Relaxed structures from a DFT study of Sn on In's site beside a vacancy of Se in free-standing monolayer InSe

They can include metastable forms and reference structures, such as a clean host or a free molecule. Learned potentials proposed many of the starting structures, and made any amorphous part.

A slab (In71Se71Sn, charge -1), relaxed in HSE06:
143
Lattice="24.2335 0 0 -12.1167 20.9868 0 0 0 21" pbc="T T F"
Se 3.996 2.333 7.849
Se -6.044 12.809 7.845
Se 6.044 12.808 7.845
Se 10.088 12.782 7.838
Se 14.145 12.782 7.838
Se -8.058 16.288 7.819
Se 8.057 16.287 7.818
Se 12.117 16.27 7.787
Se -10.098 19.783 7.788
Se 10.097 19.783 7.789
Se 0.001 2.216 7.863
Se 8.043 2.346 7.913
Se 12.117 2.344 7.914
Se 16.191 2.345 7.914
Se 20.239 2.332 7.851
Se -1.986 5.827 7.857
Se 1.986 5.829 7.855
Se 6.03 5.81 7.889
Se 10.087 5.811 7.898
Se 14.147 5.81 7.899
Se 18.204 5.81 7.89
Se -4.024 9.323 7.865
Se 0 9.349 7.865
Se 4.024 9.323 7.864
Se 8.064 9.295 7.869
Se 12.117 9.289 7.87
Se 16.17 9.295 7.87
Se -2.017 12.847 7.858
Se 2.017 12.847 7.858
Se -4.038 16.338 7.858
Se 4.037 16.337 7.859
Se 0 16.35 7.867
Se -6.067 19.826 7.851
Se -2.025 19.844 7.878
Se 2.024 19.844 7.878
Se 6.067 19.826 7.852
In 10.1 17.47 9.027
In 14.132 17.471 9.027
In 8.051 -0.001 9.131
In 12.117 0.003 9.143
In 16.182 -0.001 9.132
In -3.988 6.976 9.117
In 0 7.006 9.137
In 3.988 6.977 9.116
In 8.048 6.967 9.137
In 12.117 6.966 9.142
In 16.186 6.967 9.138
In -6.044 10.48 9.11
In -2.015 10.51 9.113
In 2.015 10.51 9.113
In 6.044 10.48 9.11
In 10.09 10.46 9.109
In 14.144 10.46 9.109
In -4.044 14.003 9.105
In 0 14.013 9.113
In 4.043 14.002 9.105
In 8.073 13.969 9.086
In 12.117 13.961 9.071
In 16.16 13.97 9.086
In -6.076 17.496 9.096
In -2.026 17.508 9.119
In 2.025 17.508 9.12
In 6.076 17.496 9.096
In -8.128 20.981 9.075
In 8.127 20.98 9.077
In -1.95 3.467 9.171
In 1.952 3.47 9.17
In 5.975 3.474 9.151
In 10.075 3.485 9.164
In 14.16 3.485 9.164
In 18.26 3.474 9.152
In 12.117 20.863 9.217
In 10.119 17.436 11.82
In 14.112 17.44 11.82
In 3.938 0.035 11.878
In 8.025 0.013 11.928
In 12.116 0.009 11.942
In 16.207 0.012 11.929
In 20.293 0.034 11.88
In -3.991 7.008 11.916
In 3.993 7.009 11.914
In 8.039 6.961 11.936
In 12.117 6.962 11.941
In 16.196 6.96 11.936
In 0 7.094 11.949
In -6.05 10.496 11.907
In -2.026 10.545 11.912
In 2.026 10.545 11.912
In 6.051 10.496 11.907
In 10.089 10.458 11.907
In 14.145 10.458 11.907
In 12.117 13.948 11.869
In -4.055 14.025 11.904
In 0 14.032 11.912
In 4.054 14.024 11.904
In 8.078 13.975 11.884
In 16.155 13.976 11.884
In -6.101 17.517 11.896
In -2.034 17.521 11.918
In 2.033 17.521 11.919
In 6.1 17.516 11.897
In 5.843 3.479 11.953
In 10.043 3.482 11.963
In 14.191 3.482 11.963
In 18.392 3.478 11.954
In -1.471 3.577 11.979
In 1.477 3.582 11.978
Sn -0.006 0.272 12.131
Se 3.71 2.364 13.108
Se 20.525 2.362 13.109
Se 10.095 12.799 13.137
Se 14.138 12.799 13.138
Se -8.1 16.303 13.128
Se 8.099 16.3 13.128
Se 12.116 16.273 13.11
Se -10.132 19.728 13.107
Se 10.127 19.722 13.109
Se -6.139 19.852 13.145
Se 6.137 19.851 13.147
Se 7.961 2.346 13.168
Se 12.117 2.341 13.189
Se 16.273 2.345 13.168
Se 6 5.824 13.182
Se 10.078 5.823 13.197
Se 14.156 5.823 13.197
Se 18.234 5.824 13.183
Se -1.993 5.924 13.212
Se 1.995 5.927 13.213
Se 8.062 9.312 13.165
Se 12.117 9.308 13.169
Se 16.172 9.312 13.165
Se -4.032 9.36 13.164
Se 0 9.435 13.185
Se 4.033 9.36 13.163
Se -6.061 12.833 13.155
Se 6.061 12.832 13.155
Se -2.029 12.882 13.163
Se 2.029 12.882 13.163
Se -4.068 16.36 13.153
Se -0.001 16.365 13.165
Se 4.067 16.359 13.153
Se -2.046 19.848 13.179
Se 2.045 19.848 13.179

A slab (In71Se71Sn, charge -1), relaxed in HSE06:
143
Lattice="24.2335 0 0 -12.1167 20.9868 0 0 0 21" pbc="T T F"
Se 4.131 2.306 7.741
Se 2.05 5.922 7.709
Se 0.031 2.446 7.762
Se -2.042 5.853 7.816
Se 6.09 5.854 7.849
Se 8.132 2.324 7.858
Se 12.139 2.326 7.883
Se 16.153 2.321 7.902
Se 20.167 2.299 7.859
Se 10.124 5.849 7.884
Se 14.146 5.844 7.906
Se 18.17 5.834 7.904
Se -4.059 9.333 7.922
Se -0.007 9.34 7.871
Se 4.063 9.359 7.883
Se 8.1 9.365 7.901
Se 12.128 9.363 7.926
Se 16.151 9.353 7.933
Se -2.033 12.824 7.915
Se 2.019 12.828 7.905
Se 6.077 12.855 7.931
Se -4.052 16.321 7.923
Se -0.004 16.312 7.917
Se 4.045 16.322 7.929
Se -6.055 19.821 7.901
Se -2.01 19.808 7.904
Se 2.025 19.808 7.913
Se 6.072 19.817 7.935
Se -6.084 12.849 7.955
Se 10.109 12.872 7.952
Se 14.13 12.869 7.96
Se -8.117 16.374 7.968
Se 8.104 16.371 7.965
Se 12.105 16.383 7.97
Se -10.132 19.903 7.983
Se 10.146 19.895 8.056
In 2.129 3.582 8.992
In 8.081 0.004 9.139
In -2.019 3.508 9.094
In 6.076 3.494 9.061
In 10.123 3.506 9.126
In 14.146 3.501 9.148
In 18.194 3.485 9.136
In -4.017 6.978 9.148
In 0.019 6.962 9.054
In 4.029 6.991 9.082
In 8.093 7.015 9.125
In 2.018 10.481 9.135
In 12.122 -0.001 9.151
In 20.179 0.035 9.243
In 4.06 0.066 9.156
In 0.027 0.227 9.227
In 12.129 7.016 9.157
In 16.165 7.006 9.165
In -6.059 10.506 9.193
In -2.018 10.481 9.155
In 6.068 10.51 9.161
In 10.105 10.529 9.179
In 14.141 10.528 9.193
In -8.09 14.042 9.216
In -4.04 13.995 9.185
In -0.004 13.978 9.165
In 4.035 13.989 9.175
In 8.083 14.036 9.203
In 12.117 14.055 9.215
In -6.062 17.512 9.182
In -2.025 17.482 9.166
In 2.017 17.48 9.171
In 6.058 17.499 9.202
In -10.128 17.575 9.233
In 4.048 20.979 9.168
In 10.105 17.545 9.281
In 2.1 3.193 11.791
In 8.069 0.002 11.941
Sn 0.108 1.082 11.937
In 22.209 3.115 11.919
In 6.122 3.499 11.86
In 10.128 3.505 11.922
In 14.134 3.498 11.945
In 18.154 3.474 11.935
In 0.012 6.824 11.856
In 3.988 6.878 11.885
In 20.257 6.871 11.949
In 8.088 7.011 11.922
In 2.002 10.418 11.933
In 4.025 0.045 11.964
In 12.127 7.015 11.955
In 16.169 7.001 11.963
In -2.006 10.422 11.951
In -6.041 10.475 11.993
In 6.04 10.461 11.959
In 10.1 10.524 11.977
In 14.143 10.527 11.992
In -0.009 13.948 11.965
In -4.036 13.973 11.983
In 4.018 13.955 11.973
In 8.069 14.021 12.002
In -8.1 14.061 12.017
In 12.113 14.068 12.015
In -6.072 17.504 11.979
In -2.032 17.471 11.965
In 2.004 17.464 11.97
In 6.039 17.473 12.002
In -10.193 17.684 12.029
In 8.086 20.944 12.046
In -0.007 20.98 11.951
In 4.034 20.968 11.968
In 10.093 17.624 12.079
Se -1.957 5.578 13.098
Se 1.998 5.588 13.069
Se 6.071 5.82 13.134
Se 0.002 9.177 13.143
Se -10.286 20.125 13.11
Se 8.121 2.344 13.168
Se 12.121 2.33 13.2
Se 16.127 2.324 13.204
Se 4.186 2.365 13.197
Se 10.102 5.837 13.183
Se 14.14 5.833 13.203
Se 18.178 5.807 13.198
Se -4.017 9.241 13.195
Se 4.019 9.23 13.159
Se 8.082 9.326 13.207
Se 12.119 9.342 13.223
Se 16.156 9.328 13.234
Se -6.069 12.83 13.232
Se -2.02 12.764 13.213
Se 2.001 12.752 13.204
Se 6.044 12.796 13.219
Se 10.098 12.85 13.242
Se -4.05 16.312 13.226
Se -0.018 16.287 13.215
Se 4.007 16.283 13.231
Se -8.135 16.427 13.23
Se -6.065 19.836 13.21
Se -2.03 19.814 13.199
Se 1.997 19.803 13.211
Se 10.192 19.967 13.186
Se 20.087 2.308 13.264
Se 14.128 12.857 13.255
Se 8.062 16.34 13.266
Se 12.109 16.385 13.291
Se 6.012 19.792 13.256

A slab (In71Se71Sn, charge +2, net moment 1 μB), relaxed in rev-vdW-DF2:
143
Lattice="24.2958 0 0 -12.1479 21.0408 0 0 0 21" pbc="T T F"
Se 0 2.301 7.714
Se 4.113 2.334 7.795
Se 20.183 2.334 7.795
Se -2.034 5.892 7.827
Se 2.034 5.892 7.827
Se -8.064 16.334 7.843
Se 8.064 16.334 7.843
Se 12.148 16.326 7.846
Se -6.028 19.849 7.813
Se 6.028 19.849 7.813
Se 8.116 2.336 7.87
Se 12.148 2.337 7.884
Se 16.18 2.336 7.87
Se 10.128 5.846 7.886
Se 14.168 5.846 7.886
Se 6.091 5.859 7.861
Se 18.205 5.859 7.861
Se 12.148 9.35 7.89
Se -4.052 9.354 7.88
Se 0 9.37 7.853
Se 4.052 9.354 7.88
Se 8.1 9.353 7.886
Se 16.196 9.353 7.886
Se -6.069 12.847 7.884
Se 6.069 12.847 7.884
Se 10.115 12.844 7.875
Se 14.181 12.844 7.875
Se -2.024 12.854 7.879
Se 2.024 12.854 7.879
Se -4.036 16.351 7.868
Se 0 16.356 7.878
Se 4.036 16.351 7.868
Se -10.076 19.852 7.866
Se -2.014 19.865 7.876
Se 2.014 19.865 7.876
Se 10.076 19.852 7.866
In 2.03 3.497 8.91
In 22.266 3.497 8.91
In 12.148 20.998 9.019
In 4.14 0 9.091
In 20.156 0 9.091
In 6.116 3.531 9.142
In 18.18 3.532 9.141
In 0 7.05 9.128
In -6.051 17.524 9.144
In 6.051 17.524 9.144
In 10.098 17.472 9.088
In 14.198 17.472 9.088
In 12.148 0.001 9.173
In 10.135 3.513 9.176
In 14.161 3.513 9.176
In 4.082 7.027 9.157
In 8.117 7.023 9.177
In 12.148 7.017 9.184
In 16.179 7.023 9.177
In 20.214 7.027 9.157
In -2.025 10.525 9.167
In 2.025 10.525 9.167
In 6.08 10.517 9.182
In 10.125 10.512 9.182
In 14.171 10.512 9.182
In 18.216 10.517 9.182
In -4.046 14.02 9.173
In 0 14.022 9.172
In 4.046 14.02 9.173
In 8.092 14.005 9.171
In 12.148 13.98 9.159
In 16.204 14.005 9.171
In -2.019 17.526 9.167
In 2.019 17.526 9.167
In -4.032 21.034 9.153
In 4.032 21.034 9.153
In 2.204 3.572 11.742
In 22.092 3.572 11.742
In 4.117 0.027 11.888
In 20.178 0.028 11.888
Sn 0 0.484 11.904
In 0 7.022 11.928
In 10.143 17.51 11.896
In 14.153 17.51 11.896
In 12.148 0 11.982
In 6.114 3.538 11.954
In 10.129 3.512 11.986
In 14.167 3.512 11.986
In 18.182 3.538 11.953
In 4.075 7.013 11.969
In 8.114 7.024 11.987
In 12.148 7.017 11.994
In 16.182 7.024 11.987
In 20.22 7.013 11.969
In -2.02 10.516 11.976
In 2.02 10.516 11.976
In 6.079 10.519 11.992
In 10.124 10.518 11.992
In 14.171 10.518 11.992
In 18.217 10.519 11.992
In -4.049 14.024 11.981
In 0 14.021 11.98
In 4.049 14.024 11.981
In 8.105 14.032 11.982
In 12.148 13.992 11.969
In 16.191 14.032 11.982
In -6.07 17.535 11.952
In -2.025 17.528 11.976
In 2.025 17.528 11.976
In 6.07 17.535 11.952
In -4.049 21.035 11.964
In 4.049 21.035 11.964
Se -10.243 20.012 12.986
Se 10.243 20.012 12.985
Se 4.009 2.348 13.205
Se 20.286 2.348 13.205
Se -1.991 5.753 13.198
Se 1.991 5.753 13.198
Se -8.128 16.414 13.238
Se 8.128 16.413 13.238
Se 12.148 16.384 13.211
Se 8.083 2.331 13.261
Se 12.148 2.335 13.277
Se 16.213 2.331 13.261
Se 6.074 5.842 13.276
Se 10.121 5.842 13.283
Se 14.174 5.842 13.283
Se 18.221 5.842 13.275
Se -4.036 9.329 13.271
Se 0 9.315 13.263
Se 4.036 9.329 13.271
Se 8.098 9.352 13.286
Se 12.148 9.355 13.285
Se 16.198 9.352 13.286
Se -2.025 12.847 13.27
Se 2.025 12.847 13.27
Se -6.079 12.865 13.274
Se 6.079 12.865 13.274
Se 10.123 12.867 13.278
Se 14.172 12.867 13.278
Se -4.063 16.371 13.262
Se 0 16.362 13.267
Se 4.063 16.371 13.261
Se -6.103 19.878 13.252
Se -2.035 19.871 13.262
Se 2.035 19.871 13.262
Se 6.103 19.878 13.252

A slab (In71Se71Sn, charge +1), relaxed in rev-vdW-DF2:
143
Lattice="24.2958 0 0 -12.1479 21.0408 0 0 0 21" pbc="T T F"
Se 0 2.258 7.694
Se 4.098 2.321 7.828
Se 20.199 2.32 7.829
Se 12.148 16.346 7.838
Se -10.111 19.867 7.826
Se -6.044 19.854 7.848
Se 6.043 19.853 7.847
Se 10.109 19.867 7.825
Se 8.111 2.336 7.898
Se 12.148 2.337 7.911
Se 16.185 2.335 7.898
Se 10.127 5.846 7.916
Se 14.169 5.846 7.917
Se -2.028 5.863 7.864
Se 2.028 5.865 7.862
Se 6.087 5.852 7.892
Se 18.209 5.851 7.893
Se -4.051 9.344 7.912
Se 4.05 9.345 7.911
Se 0 9.36 7.879
Se 8.1 9.354 7.917
Se 12.148 9.352 7.919
Se 16.196 9.353 7.918
Se -6.073 12.849 7.913
Se -2.024 12.85 7.904
Se 2.023 12.85 7.904
Se 6.072 12.849 7.912
Se 10.121 12.854 7.906
Se 14.175 12.854 7.906
Se -8.085 16.351 7.873
Se -4.039 16.351 7.892
Se -0.001 16.355 7.902
Se 4.037 16.35 7.891
Se 8.083 16.35 7.872
Se -2.017 19.865 7.899
Se 2.016 19.865 7.899
In -1.989 3.452 8.947
In 1.989 3.453 8.942
In 10.124 17.524 9.109
In 14.17 17.525 9.11
In -8.073 21.012 9.11
In 8.071 21.011 9.11
In 12.146 20.984 9.133
In 6.093 3.514 9.167
In 10.13 3.508 9.202
In 14.167 3.508 9.202
In 18.204 3.513 9.167
In 0 7.032 9.156
In 4.066 7.009 9.184
In 8.109 7.019 9.203
In 12.148 7.018 9.211
In 16.188 7.019 9.204
In 20.23 7.008 9.185
In -2.022 10.518 9.192
In 2.022 10.518 9.192
In 6.076 10.518 9.207
In 10.125 10.524 9.208
In 14.171 10.524 9.208
In 18.22 10.517 9.208
In -8.098 14.026 9.193
In -4.046 14.021 9.195
In -0.001 14.021 9.196
In 4.045 14.021 9.195
In 8.097 14.026 9.192
In 12.148 14.03 9.18
In -6.063 17.526 9.164
In -2.022 17.526 9.19
In 2.021 17.526 9.19
In 6.062 17.525 9.163
In -4.044 21.03 9.176
In 0 21.037 9.196
In 4.044 21.029 9.176
In 2.083 3.473 11.782
In 22.227 3.459 11.787
In 4.071 0.008 11.91
In 20.224 0.006 11.91
In 10.172 17.592 11.912
In 14.121 17.595 11.913
Sn -0.009 0.561 11.955
In 6.081 3.522 11.976
In 10.123 3.508 12.011
In 14.175 3.508 12.011
In 18.218 3.52 11.976
In 0 7.001 11.954
In 4.052 6.984 11.993
In 8.105 7.022 12.012
In 12.149 7.02 12.019
In 16.192 7.02 12.012
In 20.247 6.98 11.994
In -6.073 10.517 12.017
In -2.018 10.507 12
In 2.017 10.508 12
In 6.073 10.518 12.016
In 10.125 10.534 12.016
In 14.171 10.534 12.016
In -4.05 14.025 12.002
In -0.001 14.019 12.004
In 4.049 14.025 12.002
In -8.113 14.059 12.002
In 8.112 14.059 12.001
In 12.148 14.054 11.99
In -6.08 17.539 11.971
In -2.028 17.529 11.998
In 2.026 17.528 11.998
In 6.079 17.538 11.97
In -4.058 21.033 11.985
In 0 21.037 12.003
In 4.057 21.033 11.985
Se -10.261 20.045 13.094
Se 10.255 20.038 13.098
Se 3.986 2.339 13.219
Se 20.311 2.336 13.219
Se -1.975 5.704 13.206
Se 1.979 5.71 13.207
Se -8.152 16.442 13.244
Se 8.15 16.441 13.244
Se 8.073 2.331 13.28
Se 12.148 2.334 13.298
Se 16.224 2.331 13.28
Se 6.069 5.834 13.294
Se 10.12 5.843 13.304
Se 14.177 5.843 13.304
Se 18.229 5.832 13.295
Se -4.032 9.313 13.288
Se 0 9.304 13.286
Se 4.033 9.315 13.288
Se 8.099 9.355 13.306
Se 12.148 9.361 13.306
Se 16.197 9.354 13.306
Se -2.027 12.843 13.291
Se 2.026 12.843 13.291
Se -6.085 12.871 13.29
Se 6.085 12.871 13.289
Se 10.131 12.885 13.291
Se 14.165 12.885 13.291
Se -4.068 16.371 13.281
Se -0.001 16.361 13.289
Se 4.066 16.371 13.281
Se 12.147 16.422 13.256
Se -6.112 19.882 13.264
Se -2.037 19.872 13.284
Se 2.036 19.871 13.284
Se 6.11 19.881 13.264

A slab (In71Se71Sn, net moment 1 μB), relaxed in rev-vdW-DF2:
143
Lattice="24.2958 0 0 -12.1479 21.0408 0 0 0 21" pbc="T T F"
Se 0.001 2.243 7.722
Se 4.048 2.328 7.829
Se 20.249 2.327 7.829
Se -2.002 5.858 7.847
Se 2.003 5.86 7.846
Se -8.081 16.337 7.836
Se 8.081 16.337 7.836
Se 12.148 16.323 7.803
Se -10.119 19.846 7.799
Se 10.12 19.846 7.8
Se -6.062 19.864 7.831
Se 6.062 19.864 7.832
Se 8.086 2.344 7.89
Se 12.148 2.345 7.903
Se 16.21 2.343 7.89
Se 6.065 5.839 7.872
Se 10.119 5.835 7.896
Se 14.177 5.835 7.897
Se 18.232 5.838 7.872
Se -4.04 9.347 7.875
Se 4.04 9.347 7.875
Se 8.091 9.335 7.882
Se 12.148 9.331 7.885
Se 16.205 9.335 7.882
Se 0 9.373 7.858
Se -6.065 12.844 7.869
Se 6.065 12.844 7.869
Se 10.117 12.831 7.863
Se 14.179 12.831 7.863
Se -2.023 12.87 7.87
Se 2.023 12.87 7.87
Se -4.044 16.367 7.864
Se 0 16.376 7.873
Se 4.044 16.366 7.865
Se -2.023 19.881 7.875
Se 2.023 19.881 7.875
In 1.958 3.466 9.049
In -1.957 3.464 9.053
In 8.095 14.012 9.148
In 12.148 14.007 9.134
In 16.201 14.012 9.149
In -6.078 17.535 9.136
In 6.078 17.535 9.136
In 10.126 17.513 9.076
In 14.169 17.514 9.075
In -8.107 21.019 9.094
In 8.107 21.018 9.095
In 12.148 0 9.175
In 6.04 3.5 9.16
In 10.112 3.5 9.19
In 14.184 3.499 9.19
In 18.257 3.499 9.16
In -4.03 7 9.151
In 0 7.04 9.159
In 4.031 7.001 9.151
In 8.085 7 9.174
In 12.148 6.999 9.184
In 16.211 6.999 9.174
In -6.066 10.51 9.166
In -2.02 10.532 9.158
In 2.02 10.532 9.158
In 6.066 10.51 9.166
In 10.119 10.501 9.167
In 14.176 10.501 9.167
In -4.05 14.032 9.158
In 0 14.038 9.161
In 4.05 14.031 9.158
In -2.027 17.541 9.16
In 2.026 17.541 9.161
In -4.061 21.036 9.156
In 4.061 21.035 9.156
In 12.148 20.978 9.16
In 4.007 0.027 11.896
In 20.287 0.026 11.896
In -1.621 3.505 11.889
In 1.628 3.513 11.886
In 12.148 14.007 11.942
In 10.158 17.518 11.877
In 14.136 17.521 11.877
In -6.101 17.557 11.943
In 6.099 17.557 11.944
In 8.065 0.007 11.963
In 12.147 0.005 11.981
In 16.229 0.007 11.963
In 5.94 3.504 11.968
In 10.086 3.498 11.998
In 14.21 3.497 11.998
In 18.357 3.503 11.968
In -4.014 6.994 11.958
In 4.015 6.996 11.958
In 8.076 6.994 11.982
In 12.149 6.994 11.991
In 16.221 6.994 11.982
In -0.001 7.082 11.969
In -6.065 10.515 11.972
In -2.026 10.548 11.965
In 2.025 10.548 11.965
In 6.065 10.515 11.972
In 10.118 10.502 11.973
In 14.178 10.502 11.973
In -4.06 14.048 11.964
In -0.001 14.049 11.968
In 4.059 14.048 11.964
In 8.103 14.029 11.956
In 16.192 14.03 11.956
In -2.034 17.553 11.967
In 2.033 17.553 11.968
Sn -0.005 0.375 12.067
Se 3.787 2.372 13.139
Se 20.51 2.371 13.139
Se -10.196 19.888 13.139
Se 10.191 19.883 13.141
Se 8.007 2.345 13.245
Se 16.289 2.345 13.245
Se -1.975 5.822 13.231
Se 1.976 5.825 13.232
Se -4.032 9.342 13.249
Se 4.031 9.343 13.249
Se 10.124 12.852 13.244
Se 14.172 12.852 13.244
Se -8.134 16.389 13.216
Se -4.075 16.393 13.244
Se 4.074 16.393 13.244
Se 8.132 16.387 13.216
Se 12.148 16.356 13.214
Se -6.138 19.902 13.229
Se 6.136 19.901 13.23
Se 12.148 2.343 13.267
Se 6.032 5.834 13.262
Se 10.108 5.839 13.278
Se 14.189 5.839 13.278
Se 18.265 5.833 13.263
Se 8.087 9.34 13.262
Se 12.148 9.342 13.266
Se 16.21 9.339 13.263
Se -0.001 9.402 13.271
Se -6.078 12.865 13.251
Se -2.032 12.887 13.255
Se 2.031 12.886 13.255
Se 6.077 12.865 13.251
Se -0.001 16.39 13.254
Se -2.047 19.891 13.257
Se 2.046 19.891 13.257

A slab (In71Se71Sn, charge -1), relaxed in rev-vdW-DF2:
143
Lattice="24.2958 0 0 -12.1479 21.0408 0 0 0 21" pbc="T T F"
Se 0.003 2.222 7.823
Se 4.01 2.334 7.805
Se 20.286 2.333 7.803
Se -1.99 5.848 7.796
Se 6.048 5.826 7.842
Se 18.247 5.825 7.838
Se 1.99 5.85 7.795
Se -4.036 9.349 7.818
Se 4.037 9.349 7.823
Se 8.086 9.322 7.829
Se 12.147 9.317 7.83
Se 16.209 9.322 7.826
Se 0 9.378 7.816
Se -6.063 12.845 7.805
Se 6.063 12.845 7.81
Se 10.116 12.82 7.806
Se 14.178 12.82 7.803
Se -2.024 12.883 7.814
Se 2.025 12.883 7.817
Se -8.086 16.337 7.789
Se 8.085 16.337 7.792
Se 12.147 16.318 7.762
Se -4.051 16.38 7.817
Se 0.001 16.391 7.826
Se 4.051 16.38 7.823
Se -10.152 19.853 7.779
Se -6.086 19.876 7.811
Se -2.029 19.892 7.834
Se 2.03 19.891 7.835
Se 6.085 19.875 7.813
Se 10.152 19.853 7.787
Se 8.069 2.349 7.863
Se 12.148 2.348 7.868
Se 16.228 2.348 7.864
Se 10.113 5.826 7.854
Se 14.182 5.826 7.853
In 10.131 17.527 9.038
In 14.164 17.529 9.035
In 12.148 0.001 9.134
In -1.958 3.485 9.149
In 1.959 3.489 9.15
In 5.995 3.481 9.134
In 18.302 3.481 9.133
In -3.998 6.993 9.096
In 0 7.027 9.115
In 3.997 6.992 9.1
In 8.069 6.987 9.129
In 12.148 6.986 9.134
In 16.226 6.986 9.126
In -6.061 10.509 9.102
In -2.021 10.539 9.101
In 2.02 10.538 9.104
In 6.062 10.509 9.106
In 10.116 10.49 9.108
In 14.179 10.49 9.105
In -4.055 14.04 9.099
In 0 14.048 9.107
In 4.055 14.039 9.104
In 8.096 14.01 9.09
In 12.148 14.002 9.077
In 16.199 14.009 9.085
In -6.092 17.542 9.095
In 6.093 17.542 9.1
In -2.032 17.551 9.113
In 2.032 17.551 9.116
In -8.153 21.031 9.072
In -4.076 21.038 9.121
In 4.076 21.038 9.123
In 8.15 21.033 9.074
In 10.102 3.493 9.153
In 14.195 3.493 9.153
In 12.151 20.959 9.298
In 10.147 17.48 11.838
In 14.148 17.485 11.836
In 3.957 0.024 11.882
In 8.052 0.01 11.926
In 12.148 0.007 11.939
In 16.244 0.01 11.928
In 20.338 0.025 11.884
In 5.869 3.486 11.945
In 18.431 3.486 11.944
In -4.001 7.018 11.902
In 4.001 7.017 11.906
In 8.06 6.978 11.935
In 12.148 6.98 11.94
In 16.237 6.978 11.932
In 0 7.114 11.933
In -6.064 10.519 11.907
In 6.065 10.519 11.911
In 10.115 10.484 11.913
In 14.181 10.484 11.911
In -2.032 10.57 11.907
In 2.031 10.57 11.909
In 8.097 14.009 11.895
In 12.149 13.984 11.884
In 16.198 14.01 11.891
In -4.065 14.059 11.906
In 0 14.065 11.913
In 4.065 14.058 11.911
In -6.114 17.56 11.903
In -2.038 17.563 11.92
In 2.038 17.564 11.923
In 6.114 17.56 11.908
In 10.07 3.49 11.96
In 14.227 3.49 11.96
In -1.494 3.57 11.971
In 1.497 3.572 11.972
Sn 0 0.31 12.255
Se 3.73 2.367 13.14
Se 20.569 2.368 13.141
Se 7.985 2.349 13.203
Se 12.149 2.345 13.223
Se 16.313 2.35 13.202
Se 6.014 5.836 13.214
Se 10.104 5.837 13.231
Se 14.193 5.838 13.231
Se 18.283 5.837 13.212
Se -1.992 5.929 13.233
Se 1.992 5.93 13.238
Se 8.081 9.332 13.204
Se 12.149 9.331 13.207
Se 16.215 9.332 13.2
Se -4.039 9.373 13.192
Se 4.039 9.372 13.195
Se -0.001 9.453 13.215
Se 10.12 12.829 13.183
Se 14.177 12.829 13.182
Se -6.073 12.86 13.193
Se -2.035 12.91 13.199
Se 2.033 12.91 13.201
Se 6.073 12.859 13.199
Se -8.118 16.342 13.171
Se 8.117 16.34 13.176
Se 12.15 16.314 13.166
Se -4.076 16.399 13.193
Se -0.001 16.403 13.203
Se 4.075 16.399 13.197
Se -10.128 19.766 13.183
Se 10.126 19.764 13.179
Se -6.143 19.902 13.187
Se -2.048 19.897 13.214
Se 2.047 19.898 13.217
Se 6.143 19.903 13.191
